Relaxed point defects in TeHf2N2 (P42/mmc)

Each is one defect in a periodic cell, named by the atoms that it adds and removes. Nearby atoms may have rearranged, and its site needn't be the most stable one. Unless it was free, the lattice is the bulk crystal's, which may come from another functional.

One interstitial N atom (Hf40N41Te20, charge +1), loosely relaxed in r2SCAN:
101
Lattice="7.8064 3.9032 0 -3.9032 7.8064 0 3.9032 0 25.1373" pbc="T T T"
N 0.751 1.232 -0.002
Te 3.467 4.06 -0.002
Te 2.721 7.876 -0.002
Te -1.057 8.264 0
Te 3.462 11.138 0
Hf 0.138 1.974 2.158
Hf 3.955 1.996 2.335
Hf 0.005 5.803 2.345
Hf 3.904 5.845 2.316
Hf 3.943 9.716 2.393
N 5.942 5.858 2.881
N 2.023 1.993 3.039
N -1.893 5.84 3.13
N 1.973 5.852 3.073
N 2.015 9.792 3.102
N 0.071 3.888 3.237
N 7.912 3.94 3.175
N 0.054 7.831 3.227
N 3.97 3.949 3.309
N 3.955 7.763 3.293
Hf 2.008 3.916 4.045
Hf 5.954 3.973 3.974
Hf 5.925 7.734 3.999
Hf -1.884 7.828 4.023
Hf 1.982 7.8 4.037
Te 2.009 1.947 6.295
Te -1.906 5.839 6.288
Te 5.912 5.841 6.257
Te 1.99 5.87 6.304
Te 1.999 9.788 6.288
Hf 3.96 1.959 8.581
Hf 0.039 5.862 8.582
Hf 3.942 5.862 8.577
Hf 7.863 5.861 8.577
Hf 3.951 9.765 8.579
N 0.048 3.909 9.283
N 3.95 3.911 9.282
N 7.855 3.912 9.286
N 0.048 7.814 9.288
N 3.949 7.812 9.282
N 5.9 5.862 9.54
N 1.999 1.959 9.557
N 2.001 5.861 9.56
N 2 9.767 9.566
N 5.903 9.764 9.568
Hf 1.999 3.91 10.279
Hf 5.903 3.914 10.277
Hf -1.904 7.814 10.282
Hf 1.999 7.813 10.281
Hf 5.9 7.809 10.276
Te 0.045 3.904 12.566
Te 3.949 3.904 12.566
Te 7.851 3.904 12.568
Te 0.045 7.809 12.57
Te 3.949 7.806 12.565
Hf 1.996 3.903 14.859
Hf 5.902 3.906 14.857
Hf 9.806 3.911 14.861
Hf 1.998 7.811 14.856
Hf 5.9 7.81 14.855
N 1.997 1.956 15.596
N 5.9 1.956 15.58
N 1.997 5.857 15.569
N 5.903 5.858 15.576
N 5.902 9.763 15.57
N 3.95 7.811 15.849
N 3.95 3.906 15.851
N 7.853 3.908 15.853
N 0.048 7.812 15.854
N 7.851 7.809 15.852
Hf 3.958 1.956 16.56
Hf 0.045 5.858 16.558
Hf 3.941 5.859 16.554
Hf 7.845 5.858 16.559
Hf 3.958 9.763 16.557
Te 5.904 1.946 18.847
Te 1.993 5.849 18.846
Te 5.897 5.874 18.836
Te 2.016 1.944 18.882
Te 5.905 9.789 18.85
Hf 2.021 3.829 21.138
Hf 5.911 3.916 21.092
Hf 2.019 7.825 21.115
Hf 5.885 7.8 21.098
Hf 9.858 3.972 21.16
N 7.874 3.947 21.826
N 7.857 7.761 21.843
N 3.974 3.888 21.9
N 3.958 7.829 21.911
N 2.012 5.838 22.009
N 0.105 7.841 21.962
N 5.918 9.79 22.035
N 5.927 1.992 22.096
N 5.876 5.852 22.063
N 9.846 5.855 22.257
Hf 7.847 9.714 22.742
Hf 3.909 5.803 22.795
Hf 7.808 5.843 22.82
Hf 3.955 9.801 22.802
Hf 4.043 1.972 22.977
Te 3.149 4.269 25.131

One interstitial N atom (Hf40N41Te20, charge -1), loosely relaxed in r2SCAN:
101
Lattice="7.8064 3.9032 0 -3.9032 7.8064 0 3.9032 0 25.1373" pbc="T T T"
Te 3.941 3.895 0.048
Te -0.234 7.812 0.02
N 7.781 3.905 1.284
Hf 3.924 5.842 2.329
Hf 0.002 5.87 2.32
Hf 3.912 1.959 2.354
Hf 0.008 1.698 2.477
Hf 3.916 10.014 2.476
N 1.963 5.856 3.021
N 5.846 5.811 3.143
N -1.915 5.905 3.134
N 1.986 1.915 3.15
N 1.942 9.8 3.15
N -0.005 3.917 3.281
N 3.873 3.91 3.332
N 0.06 7.805 3.313
N 3.935 7.798 3.286
N 7.826 3.905 3.806
Hf 1.917 3.907 4.018
Hf 2.012 7.808 4.015
Hf 5.87 7.809 4.018
Hf 5.775 3.906 4.173
Hf -1.837 7.806 4.17
Te 1.977 5.852 6.314
Te 1.988 2 6.38
Te -1.909 5.818 6.372
Te 5.875 5.896 6.374
Te 1.976 9.715 6.379
Hf 3.936 1.953 8.617
Hf 0.032 5.854 8.601
Hf 3.938 5.858 8.601
Hf 7.84 5.857 8.612
Hf 3.936 9.758 8.611
N 0.033 3.906 9.319
N 3.938 3.907 9.319
N 7.84 3.904 9.317
N 0.031 7.805 9.319
N 3.936 7.806 9.32
N 1.983 1.954 9.616
N 1.984 5.856 9.588
N 5.887 5.857 9.605
N 1.987 9.758 9.614
N 5.889 9.758 9.605
Hf 1.985 3.908 10.3
Hf 5.888 3.906 10.303
Hf -1.918 7.806 10.303
Hf 1.984 7.804 10.3
Hf 5.888 7.807 10.301
Te 0.03 3.902 12.579
Te 3.939 3.906 12.578
Te 7.84 3.902 12.581
Te 0.032 7.807 12.578
Te 3.939 7.805 12.579
Hf 1.985 3.904 14.845
Hf 5.889 3.905 14.85
Hf 9.791 3.903 14.845
Hf 1.985 7.808 14.846
Hf 5.887 7.806 14.849
N 1.984 1.952 15.544
N 5.887 1.953 15.55
N 1.985 5.856 15.546
N 5.888 9.758 15.547
N 5.888 5.855 15.557
N 3.935 3.904 15.837
N 7.841 3.903 15.836
N 0.033 7.807 15.834
N 3.936 7.807 15.837
N 7.841 7.807 15.837
Hf 3.94 1.952 16.54
Hf 0.028 5.857 16.539
Hf 3.931 5.855 16.539
Hf 7.845 5.855 16.538
Hf 3.937 9.759 16.544
Te 1.974 1.925 18.776
Te 5.893 1.964 18.802
Te 1.977 5.887 18.777
Te 5.892 5.854 18.806
Te 5.877 9.751 18.798
Hf 1.971 3.905 21.006
Hf 9.768 3.909 21.083
Hf 5.928 3.951 21.094
Hf 1.968 7.802 21.086
Hf 5.821 7.764 21.084
N 3.938 3.96 21.696
N 0.011 7.807 21.716
N 7.807 7.755 21.696
N 7.849 3.933 21.881
N 3.894 7.779 21.864
N 5.911 1.986 22.004
N 1.964 5.817 22.002
N 9.772 5.905 21.987
N 5.827 9.717 21.987
N 5.872 5.857 22.13
Hf 3.935 2.065 22.681
Hf 7.808 9.65 22.683
Hf 3.892 5.815 22.817
Hf 7.848 5.907 22.817
Hf 3.919 9.75 22.821
Te 11.546 3.903 24.485
Te 3.901 3.802 25.085
Te 7.725 7.91 25.091

One interstitial N atom (Hf40N41Te20, charge -3), relaxed in r2SCAN:
101
Lattice="7.8064 3.9032 0 -3.9032 7.8064 0 3.9032 0 25.1373" pbc="T T T"
N 1.946 1.954 1.108
Hf 3.884 5.862 2.242
Hf 3.916 9.758 2.241
Hf 0.386 1.949 2.289
Hf 3.508 1.962 2.288
Hf -0.004 5.859 2.253
N 5.871 5.839 2.904
N 1.933 9.781 2.907
N -1.938 5.783 3.004
N 1.931 5.934 3.003
N 7.874 3.85 3.255
N 0.074 3.936 3.265
N 3.828 3.967 3.258
N -0.082 7.78 3.267
N 3.9 7.81 3.254
N 1.945 1.956 3.695
Hf 5.851 3.906 3.815
Hf 5.889 7.714 3.871
Hf 1.91 7.906 3.871
Hf 1.949 4.02 4.116
Hf -1.957 7.698 4.116
Te 5.877 5.816 6.28
Te 1.942 5.966 6.332
Te 5.866 9.656 6.332
Te 1.911 9.805 6.281
Te 1.959 1.957 6.489
Hf 3.908 5.858 8.549
Hf 3.894 9.761 8.548
Hf 3.877 1.953 8.609
Hf -0.002 5.858 8.572
Hf 7.827 5.859 8.609
N 0.003 3.914 9.32
N 3.897 3.914 9.308
N 7.807 3.898 9.309
N -0.007 7.8 9.321
N 3.901 7.809 9.28
N 1.957 5.865 9.573
N 5.842 5.857 9.582
N 1.959 9.761 9.581
N 5.845 9.753 9.573
N 1.949 1.954 9.69
Hf 1.954 3.923 10.294
Hf 5.852 3.905 10.27
Hf -1.959 7.791 10.295
Hf 1.958 7.81 10.267
Hf 5.844 7.807 10.267
Te 3.907 3.912 12.583
Te 7.797 3.898 12.583
Te 0.011 7.806 12.584
Te 3.903 7.808 12.571
Te 7.797 7.808 12.583
Hf 1.951 3.902 14.856
Hf 5.855 3.901 14.859
Hf 9.76 3.903 14.857
Hf 1.95 7.808 14.857
Hf 5.858 7.807 14.856
N 1.951 5.855 15.547
N 5.857 5.854 15.549
N 1.953 1.95 15.554
N 5.855 1.951 15.562
N 5.856 9.758 15.554
N 3.902 3.902 15.846
N 7.808 3.901 15.846
N 0.001 7.807 15.847
N 3.905 7.807 15.841
N 7.807 7.806 15.847
Hf 3.901 1.952 16.564
Hf 0.004 5.855 16.561
Hf 3.904 5.855 16.557
Hf 7.804 5.853 16.56
Hf 3.907 9.757 16.562
Te 1.95 1.95 18.805
Te 5.856 1.95 18.812
Te 1.956 5.859 18.796
Te 5.854 5.851 18.796
Te 5.858 9.763 18.805
Hf 1.952 3.898 21.119
Hf 5.854 3.89 21.13
Hf 9.761 3.905 21.138
Hf 1.959 7.821 21.13
Hf 5.861 7.813 21.119
N 3.906 3.876 21.786
N 7.808 3.896 21.798
N 0.006 7.816 21.796
N 3.908 7.836 21.786
N 7.81 7.807 21.782
N 1.96 5.857 22.016
N 5.854 5.855 22.017
N 5.858 1.953 22.109
N 9.766 5.852 22.074
N 5.853 9.763 22.073
Hf 7.802 5.841 22.809
Hf 3.907 5.856 22.807
Hf 7.817 9.774 22.808
Hf 3.903 1.964 22.864
Hf 3.91 9.747 22.865
Te 3.758 4.018 24.998
Te 7.881 4.058 25.01
Te 4.049 7.698 24.998
Te 7.737 11.559 25.007
Te 7.808 7.806 25.069

One interstitial N atom (Hf40N41Te20, charge -2, atomic moments summing to 0.6 μB), relaxed in r2SCAN:
101
Lattice="7.8064 3.9032 0 -3.9032 7.8064 0 3.9032 0 25.1373" pbc="T T T"
N 1.949 1.955 1.116
Hf 0.385 1.949 2.315
Hf 3.512 1.959 2.315
Hf 3.885 5.849 2.284
Hf -0.003 5.858 2.299
Hf 3.916 9.77 2.284
N 5.873 5.836 2.919
N 1.928 9.783 2.92
N -1.937 5.784 3.03
N 1.931 5.932 3.029
N 0.075 3.934 3.283
N 7.876 3.851 3.275
N 3.828 3.961 3.274
N -0.081 7.781 3.282
N 3.9 7.809 3.257
N 1.949 1.955 3.697
Hf 5.852 3.906 3.852
Hf 5.888 7.711 3.902
Hf 1.913 7.907 3.902
Hf 1.949 4.016 4.151
Hf -1.955 7.699 4.151
Te 5.884 5.818 6.277
Te 1.944 5.978 6.339
Te 5.86 9.642 6.338
Te 1.922 9.803 6.278
Te 1.947 1.953 6.492
Hf 3.877 1.952 8.617
Hf -0.002 5.857 8.582
Hf 3.908 5.857 8.558
Hf 7.829 5.858 8.616
Hf 3.895 9.76 8.557
N 0.003 3.913 9.321
N 3.897 3.913 9.311
N 7.808 3.898 9.31
N -0.007 7.8 9.323
N 3.901 7.809 9.281
N 1.957 5.864 9.574
N 5.844 5.856 9.578
N 1.959 9.76 9.579
N 5.845 9.753 9.573
N 1.949 1.953 9.688
Hf 1.954 3.923 10.3
Hf 5.853 3.905 10.274
Hf -1.959 7.791 10.301
Hf 1.958 7.81 10.273
Hf 5.845 7.807 10.271
Te 3.91 3.911 12.581
Te 7.796 3.9 12.58
Te 0.011 7.806 12.582
Te 3.905 7.808 12.568
Te 7.793 7.808 12.58
Hf 1.95 3.903 14.847
Hf 9.759 3.903 14.847
Hf 1.95 7.808 14.849
Hf 5.858 7.807 14.847
Hf 5.854 3.901 14.851
N 1.951 5.855 15.547
N 5.856 5.854 15.549
N 1.952 1.951 15.551
N 5.855 1.952 15.56
N 5.856 9.758 15.551
N 3.901 3.903 15.842
N 7.808 3.902 15.841
N 0 7.807 15.842
N 3.904 7.807 15.837
N 7.807 7.806 15.841
Hf 0.003 5.855 16.548
Hf 3.903 5.856 16.547
Hf 7.804 5.854 16.548
Hf 3.907 9.757 16.549
Hf 3.9 1.952 16.551
Te 1.949 1.958 18.797
Te 5.855 1.952 18.808
Te 5.854 5.85 18.797
Te 1.956 5.862 18.796
Te 5.857 9.761 18.797
Hf 1.954 3.9 21.095
Hf 5.842 3.886 21.103
Hf 9.76 3.906 21.088
Hf 1.969 7.827 21.103
Hf 5.858 7.813 21.093
N 3.901 3.877 21.801
N 7.805 3.895 21.768
N 0.006 7.818 21.767
N 3.911 7.836 21.801
N 7.809 7.808 21.778
N 9.768 5.847 22.046
N 1.966 5.863 22.008
N 5.846 5.851 22.007
N 5.85 9.77 22.045
N 5.857 1.953 22.105
Hf 3.897 1.944 22.836
Hf 7.804 5.825 22.758
Hf 3.906 5.857 22.788
Hf 3.915 9.769 22.836
Hf 7.813 9.791 22.758
Te 3.549 3.997 25.02
Te 7.842 4.083 24.998
Te 4.258 7.717 25.022
Te 7.775 11.536 24.997
Te 7.809 7.808 25.066

One interstitial Te atom (Hf40N40Te21, charge -2), loosely relaxed in r2SCAN:
101
Lattice="7.8064 3.9032 0 -3.9032 7.8064 0 3.9032 0 25.1373" pbc="T T T"
Te 3.072 4.279 0.019
Te 0.881 7.435 0.007
Te -0.303 3.781 0.057
Te -2.371 8.447 0.271
Hf 3.7 2.013 2.183
Hf 3.775 9.857 2.185
Hf -0.039 2.036 2.317
Hf -0.079 5.912 2.28
Hf 3.751 5.933 2.264
N -2.056 5.893 3.004
N 5.732 5.933 2.99
N 1.796 9.834 2.979
N 1.841 5.937 3.139
N 1.876 2.044 3.199
N 3.777 3.98 3.211
N 7.702 3.955 3.24
N -0.128 7.872 3.197
N 3.766 7.917 3.235
N -0.083 3.969 3.344
Hf 5.729 3.973 3.911
Hf 5.734 7.877 3.946
Hf -2.053 7.833 3.97
Hf 1.835 7.932 3.955
Hf 1.863 3.996 4.054
Te 1.93 1.988 6.34
Te -1.971 5.904 6.293
Te 5.825 5.905 6.287
Te 1.926 5.961 6.333
Te 1.911 9.844 6.282
Hf 3.884 1.987 8.57
Hf -0.005 5.891 8.571
Hf 3.892 5.891 8.567
Hf 7.799 5.89 8.57
Hf 3.892 9.794 8.556
N -0.008 3.938 9.294
N 3.891 3.937 9.295
N 7.797 3.935 9.289
N -0.011 7.841 9.297
N 3.894 7.843 9.287
N 1.939 1.982 9.592
N 1.941 5.889 9.586
N 5.844 5.887 9.574
N 1.943 9.791 9.564
N 5.841 9.789 9.567
Hf 1.942 3.935 10.284
Hf 5.846 3.934 10.274
Hf -1.964 7.833 10.281
Hf 1.945 7.842 10.277
Hf 5.844 7.838 10.275
Te 0.012 3.902 12.581
Te 3.915 3.907 12.584
Te 7.814 3.904 12.579
Te 0.014 7.807 12.583
Te 3.911 7.81 12.578
Hf 1.984 3.876 14.889
Hf 5.883 3.871 14.885
Hf 9.792 3.881 14.882
Hf 1.982 7.781 14.889
Hf 5.887 7.779 14.878
N 1.988 1.924 15.597
N 5.885 1.922 15.601
N 1.985 5.827 15.59
N 5.888 5.824 15.577
N 5.891 9.731 15.572
N 3.935 3.871 15.876
N 7.84 3.873 15.866
N 0.031 7.779 15.875
N 3.938 7.777 15.867
N 7.837 7.775 15.87
Hf 3.935 1.919 16.608
Hf 0.03 5.824 16.594
Hf 3.937 5.823 16.596
Hf 7.833 5.822 16.593
Hf 3.945 9.727 16.593
Te 5.904 5.755 18.831
Te 5.908 9.724 18.826
Te 2.003 1.906 18.873
Te 5.92 1.866 18.884
Te 2.011 5.806 18.88
Hf 5.998 7.715 21.112
Hf 2.127 3.836 21.221
Hf 6.026 3.78 21.211
Hf 9.915 3.879 21.196
Hf 2.133 7.738 21.258
N 7.947 7.742 21.823
N 4.098 3.796 21.931
N 0.16 7.757 21.931
N 7.993 3.838 21.971
N 6.026 5.775 22.026
N 4.087 7.73 21.953
N 5.99 9.668 21.967
N 6.066 1.877 22.189
N 2.132 5.779 22.177
N 9.921 5.819 22.159
Hf 4.114 5.778 22.902
Hf 7.943 5.798 22.888
Hf 7.902 9.674 22.852
Hf 4.088 1.855 22.981
Hf 4.165 9.7 22.981
Te 10.206 3.265 24.895
Te 8.154 7.918 25.107

One interstitial Te atom (Hf40N40Te21, charge -1, atomic moments summing to 0.6 μB), loosely relaxed in r2SCAN:
101
Lattice="7.8064 3.9032 0 -3.9032 7.8064 0 3.9032 0 25.1373" pbc="T T T"
Te -0.392 3.877 0.045
Te 0.965 7.483 0.036
Te -2.357 8.434 0.259
Hf 3.662 1.984 2.214
Hf 3.722 9.85 2.22
Hf -0.077 1.995 2.321
Hf -0.116 5.913 2.306
Hf 3.7 5.901 2.286
N -2.103 5.883 3.011
N 5.692 5.91 2.978
N 1.758 9.819 3
N 1.793 5.917 3.15
N 1.82 2.022 3.197
N 7.658 3.94 3.243
N 3.729 3.959 3.225
N -0.171 7.864 3.222
N 3.723 7.891 3.23
N -0.128 3.95 3.316
Hf 5.683 3.959 3.939
Hf -2.095 7.814 4.002
Hf 1.803 7.913 3.986
Hf 5.697 7.854 3.952
Hf 1.812 3.969 4.071
Te 1.92 1.975 6.341
Te 1.919 5.941 6.335
Te 5.811 5.899 6.278
Te 1.907 9.833 6.286
Te 5.821 9.78 6.291
Hf 3.885 1.985 8.58
Hf -0.005 5.89 8.58
Hf 3.889 5.889 8.574
Hf 7.799 5.889 8.577
Hf 3.892 9.793 8.567
N -0.009 3.937 9.294
N 3.891 3.937 9.295
N 7.797 3.935 9.289
N -0.011 7.84 9.298
N 3.893 7.841 9.288
N 1.938 1.982 9.587
N 1.941 5.889 9.584
N 5.843 5.887 9.567
N 1.943 9.792 9.564
N 5.84 9.789 9.566
Hf 1.942 3.935 10.288
Hf 5.846 3.934 10.278
Hf -1.963 7.833 10.285
Hf 1.945 7.842 10.283
Hf 5.844 7.837 10.279
Te 0.02 3.905 12.58
Te 3.923 3.914 12.583
Te 7.821 3.908 12.578
Te 0.02 7.811 12.583
Te 3.919 7.813 12.578
Hf 1.999 3.878 14.885
Hf 5.898 3.873 14.88
Hf 9.807 3.882 14.878
Hf 1.997 7.781 14.885
Hf 5.901 7.78 14.873
N 2.003 1.926 15.599
N 5.901 1.923 15.601
N 2.001 5.828 15.598
N 5.903 5.826 15.578
N 5.906 9.733 15.575
N 3.951 3.873 15.875
N 7.854 3.874 15.865
N 0.046 7.78 15.874
N 3.954 7.778 15.867
N 7.852 7.777 15.868
Hf 3.951 1.921 16.598
Hf 0.044 5.825 16.587
Hf 3.954 5.825 16.589
Hf 7.847 5.824 16.584
Hf 3.959 9.728 16.584
Te 5.924 5.768 18.831
Te 5.927 9.737 18.825
Te 2.021 1.928 18.874
Te 5.94 1.877 18.879
Te 2.033 5.808 18.888
Hf 6.03 7.742 21.096
Hf 6.042 3.798 21.18
Hf 2.148 3.855 21.214
Hf 9.939 3.896 21.164
Hf 2.161 7.751 21.228
N 7.972 7.76 21.849
N 4.121 3.819 21.937
N 8.015 3.847 21.945
N 0.187 7.77 21.923
N 4.114 7.752 21.945
N 6.051 5.793 22.017
N 6.024 9.689 21.971
N 6.087 1.891 22.166
N 2.152 5.799 22.187
N 9.947 5.827 22.156
Hf 7.922 9.714 22.844
Hf 4.123 1.86 22.946
Hf 4.144 5.809 22.881
Hf 7.96 5.798 22.861
Hf 4.181 9.726 22.954
Te 10.207 3.277 24.908
Te 6.883 4.224 25.132
Te 8.235 7.834 25.123

One interstitial Hf atom (Hf41N40Te20, charge +4), relaxed in r2SCAN:
101
Lattice="7.8064 3.9032 0 -3.9032 7.8064 0 3.9032 0 25.1373" pbc="T T T"
Hf 1.952 1.953 0.002
Te 4.063 3.91 -0.001
Te 7.641 3.911 -0.002
Te -0.09 3.974 -0.001
Te 0.077 7.74 -0.001
Te 3.895 7.809 0
Hf -0.101 1.943 2.34
Hf 4.003 1.963 2.339
Hf 3.901 5.872 2.346
Hf 3.905 9.745 2.341
Hf 0.001 5.856 2.375
N 1.951 1.957 2.547
N 1.953 5.834 3.066
N -1.953 5.878 3.06
N 5.777 5.855 3.131
N 2.03 9.761 3.124
N -0.027 3.881 3.318
N 3.919 3.858 3.314
N 7.791 3.95 3.311
N 0.027 7.832 3.318
N 3.903 7.809 3.303
Hf -1.953 7.815 3.949
Hf 1.952 3.891 3.95
Hf 5.855 3.905 4.086
Hf 1.97 7.812 4.067
Hf 5.836 7.807 4.069
Te 1.941 1.952 6.188
Te 1.959 5.806 6.281
Te -1.95 5.919 6.274
Te 5.85 5.877 6.321
Te 1.958 9.741 6.306
Hf 3.926 1.929 8.515
Hf 0.013 5.85 8.547
Hf 3.898 5.854 8.545
Hf 7.78 5.857 8.541
Hf 3.889 9.781 8.536
N -0.005 3.9 9.279
N 3.913 3.89 9.252
N 7.789 3.906 9.304
N 0.016 7.806 9.293
N 3.893 7.816 9.263
N 1.954 1.938 9.459
N 1.946 9.757 9.535
N 5.853 9.773 9.506
N 1.967 5.846 9.561
N 5.837 5.859 9.566
Hf 1.992 3.872 10.195
Hf 5.829 3.899 10.249
Hf -1.95 7.813 10.217
Hf 1.968 7.807 10.248
Hf 5.81 7.831 10.21
Te 3.924 3.346 12.573
Te 0.007 3.906 12.563
Te 7.885 4.71 12.564
Te -0.068 7.003 12.567
Te 3.883 8.373 12.578
Hf 2.002 3.882 14.929
Hf 5.826 3.894 14.903
Hf 9.759 3.905 14.902
Hf 1.978 7.818 14.904
Hf 5.802 7.832 14.925
N 1.959 1.94 15.625
N 1.977 5.856 15.576
N 5.829 5.858 15.572
N 5.848 9.773 15.624
N 5.854 1.953 15.656
N 7.793 3.904 15.829
N 0.013 7.809 15.832
N 7.806 7.809 15.837
N 3.91 3.891 15.894
N 3.898 7.822 15.894
Hf 3.909 1.928 16.625
Hf 0.016 5.853 16.575
Hf 3.904 5.857 16.605
Hf 7.789 5.86 16.571
Hf 3.897 9.785 16.622
Te 9.736 5.871 18.823
Te 5.873 9.752 18.823
Te 5.863 5.798 18.856
Te 1.948 5.911 18.86
Te 5.854 1.947 18.954
Hf 9.757 3.907 21.049
Hf 1.933 3.899 21.066
Hf 5.874 7.819 21.069
Hf 5.856 3.898 21.188
Hf 1.951 7.817 21.189
N 3.876 3.882 21.817
N 7.821 3.861 21.825
N 3.931 7.835 21.819
N 7.807 7.811 21.833
N -0.015 7.854 21.823
N 9.68 5.857 22.011
N 5.933 9.763 22.014
N 5.856 5.836 22.071
N 1.951 5.88 22.072
N 5.855 1.955 22.584
Hf 3.803 1.944 22.795
Hf 3.903 5.858 22.759
Hf 7.804 5.875 22.793
Hf 7.81 9.745 22.796
Hf 4.003 9.772 22.798

One interstitial Hf atom (Hf41N40Te20, charge +2), loosely relaxed in r2SCAN:
101
Lattice="7.8064 3.9032 0 -3.9032 7.8064 0 3.9032 0 25.1373" pbc="T T T"
Hf 1.951 1.951 0.004
Te 4.036 3.915 0.003
Te 7.666 3.892 -0.001
Te -0.093 3.992 0.002
Te 0.091 7.724 0.001
Te 3.899 7.803 0.001
Hf -0.104 1.942 2.346
Hf 4.007 1.969 2.347
Hf 0 5.858 2.381
Hf 3.9 5.877 2.355
Hf 3.905 9.742 2.352
N 1.952 1.951 2.524
N 1.952 5.843 3.057
N -1.953 5.871 3.056
N 5.774 5.855 3.13
N 2.032 9.763 3.131
N -0.025 3.88 3.323
N 3.914 3.861 3.317
N 7.793 3.949 3.315
N 0.026 7.833 3.321
N 3.903 7.809 3.315
Hf 1.951 3.915 3.978
Hf -1.951 7.803 3.974
Hf 5.855 3.906 4.104
Hf 1.967 7.816 4.092
Hf 5.838 7.802 4.091
Te 1.944 1.97 6.178
Te 1.959 5.788 6.284
Te -1.966 5.906 6.284
Te 5.858 5.871 6.332
Te 1.962 9.754 6.333
Hf 3.918 1.954 8.586
Hf -0.002 5.858 8.588
Hf 3.901 5.856 8.604
Hf 7.789 5.856 8.587
Hf 3.904 9.762 8.604
N -0.005 3.904 9.282
N 3.906 3.903 9.293
N 7.802 3.908 9.293
N 0.002 7.811 9.285
N 3.903 7.809 9.3
N 1.95 1.954 9.517
N 1.946 5.853 9.563
N 5.858 5.857 9.576
N 1.947 9.759 9.575
N 5.857 9.765 9.566
Hf 1.947 3.898 10.277
Hf 5.854 3.905 10.3
Hf -1.95 7.817 10.279
Hf 1.948 7.805 10.294
Hf 5.857 7.812 10.294
Te 0.005 3.902 12.561
Te 3.902 3.901 12.57
Te 7.803 3.907 12.568
Te 0.001 7.809 12.565
Te 3.902 7.806 12.574
Hf 1.954 3.907 14.843
Hf 9.757 3.903 14.837
Hf 5.852 7.802 14.843
Hf 5.851 3.895 14.859
Hf 1.955 7.814 14.859
N 1.955 1.952 15.561
N 5.854 1.951 15.62
N 1.955 5.859 15.573
N 5.851 5.85 15.571
N 5.85 9.757 15.561
N 7.81 3.9 15.844
N -0.005 7.809 15.843
N 7.806 7.807 15.836
N 3.899 3.901 15.853
N 3.907 7.807 15.854
Hf 0.001 5.856 16.534
Hf 3.903 5.854 16.549
Hf 7.804 5.853 16.533
Hf 3.886 1.951 16.551
Hf 3.919 9.758 16.551
Te 1.955 1.972 18.802
Te 5.854 5.798 18.85
Te 5.854 9.75 18.805
Te 1.946 5.912 18.851
Te 5.852 1.952 18.959
Hf 1.935 3.901 21.044
Hf 9.758 3.907 21.031
Hf 5.872 7.816 21.044
Hf 5.855 3.911 21.159
Hf 1.953 7.807 21.162
N 3.878 3.88 21.814
N 7.819 3.862 21.821
N 3.931 7.834 21.815
N 7.807 7.809 21.822
N -0.013 7.852 21.821
N 9.679 5.855 22.006
N 5.934 9.763 22.006
N 5.856 5.842 22.079
N 1.951 5.872 22.08
N 5.855 1.951 22.604
Hf 3.8 1.943 22.789
Hf 3.904 5.858 22.754
Hf 7.804 5.877 22.781
Hf 7.809 9.743 22.783
Hf 4.007 9.774 22.789

One interstitial Hf atom (Hf41N40Te20, charge +1, atomic moments summing to 0.7 μB), loosely relaxed in r2SCAN:
101
Lattice="7.8064 3.9032 0 -3.9032 7.8064 0 3.9032 0 25.1373" pbc="T T T"
Hf 1.95 1.953 0.002
Te -0.125 3.976 -0.002
Te 4.005 3.987 0.001
Te 0.119 7.735 0.001
Te 3.898 7.804 -0.001
Hf -0.089 1.947 2.308
Hf 3.992 1.961 2.309
Hf 3.897 5.872 2.339
Hf 3.908 9.744 2.337
Hf -0.001 5.857 2.356
N 1.951 1.952 2.589
N 1.948 5.84 3.057
N -1.949 5.873 3.055
N 5.782 5.854 3.109
N 2.024 9.763 3.11
N -0.023 3.879 3.311
N 3.915 3.863 3.306
N 7.794 3.947 3.305
N 0.023 7.834 3.31
N 3.902 7.808 3.313
Hf 1.952 3.902 3.958
Hf -1.952 7.812 3.958
Hf 5.855 3.906 4.076
Hf 1.965 7.821 4.068
Hf 5.84 7.795 4.066
Te 1.948 1.972 6.198
Te 1.951 5.8 6.285
Te -1.958 5.889 6.283
Te 5.853 5.874 6.322
Te 1.959 9.753 6.322
Hf 3.914 1.954 8.573
Hf -0.002 5.858 8.576
Hf 3.9 5.856 8.59
Hf 7.794 5.856 8.573
Hf 3.905 9.761 8.589
N -0.004 3.904 9.278
N 3.905 3.903 9.288
N 7.803 3.907 9.288
N 0.002 7.811 9.281
N 3.903 7.809 9.295
N 1.951 1.954 9.522
N 1.947 5.854 9.562
N 5.859 5.857 9.57
N 1.946 9.759 9.57
N 5.857 9.763 9.564
Hf 1.947 3.899 10.271
Hf 5.854 3.905 10.289
Hf -1.95 7.815 10.272
Hf 1.948 7.806 10.285
Hf 5.857 7.81 10.285
Te 0.007 3.903 12.563
Te 3.898 3.903 12.571
Te 7.806 3.905 12.569
Te -0.001 7.809 12.567
Te 3.901 7.808 12.573
Hf 9.757 3.903 14.849
Hf 1.954 3.906 14.853
Hf 5.852 3.897 14.864
Hf 1.954 7.813 14.865
Hf 5.852 7.804 14.851
N 1.956 1.952 15.567
N 5.855 1.952 15.615
N 1.954 5.859 15.573
N 5.852 5.852 15.573
N 5.85 9.758 15.567
N 7.808 3.901 15.85
N -0.003 7.809 15.849
N 7.806 7.807 15.843
N 3.9 3.902 15.856
N 3.906 7.808 15.856
Hf 0.002 5.857 16.547
Hf 7.803 5.854 16.547
Hf 3.891 1.952 16.564
Hf 3.903 5.855 16.56
Hf 3.915 9.759 16.564
Te 1.948 1.965 18.814
Te 5.865 9.755 18.815
Te 5.852 1.957 18.939
Te 5.86 5.808 18.851
Te 1.943 5.901 18.852
Hf 1.938 3.894 21.07
Hf 9.758 3.906 21.061
Hf 5.869 7.822 21.069
Hf 5.856 3.902 21.178
Hf 1.952 7.813 21.179
N 3.881 3.88 21.825
N 7.819 3.864 21.831
N 3.927 7.835 21.828
N 7.806 7.809 21.823
N -0.011 7.85 21.83
N 9.686 5.855 22.027
N 5.927 9.764 22.027
N 5.853 5.841 22.08
N 1.955 5.874 22.081
N 5.856 1.953 22.542
Hf 3.815 1.948 22.827
Hf 3.904 5.857 22.781
Hf 7.801 5.874 22.798
Hf 7.812 9.745 22.798
Hf 3.993 9.768 22.829
Te 7.697 11.634 25.135
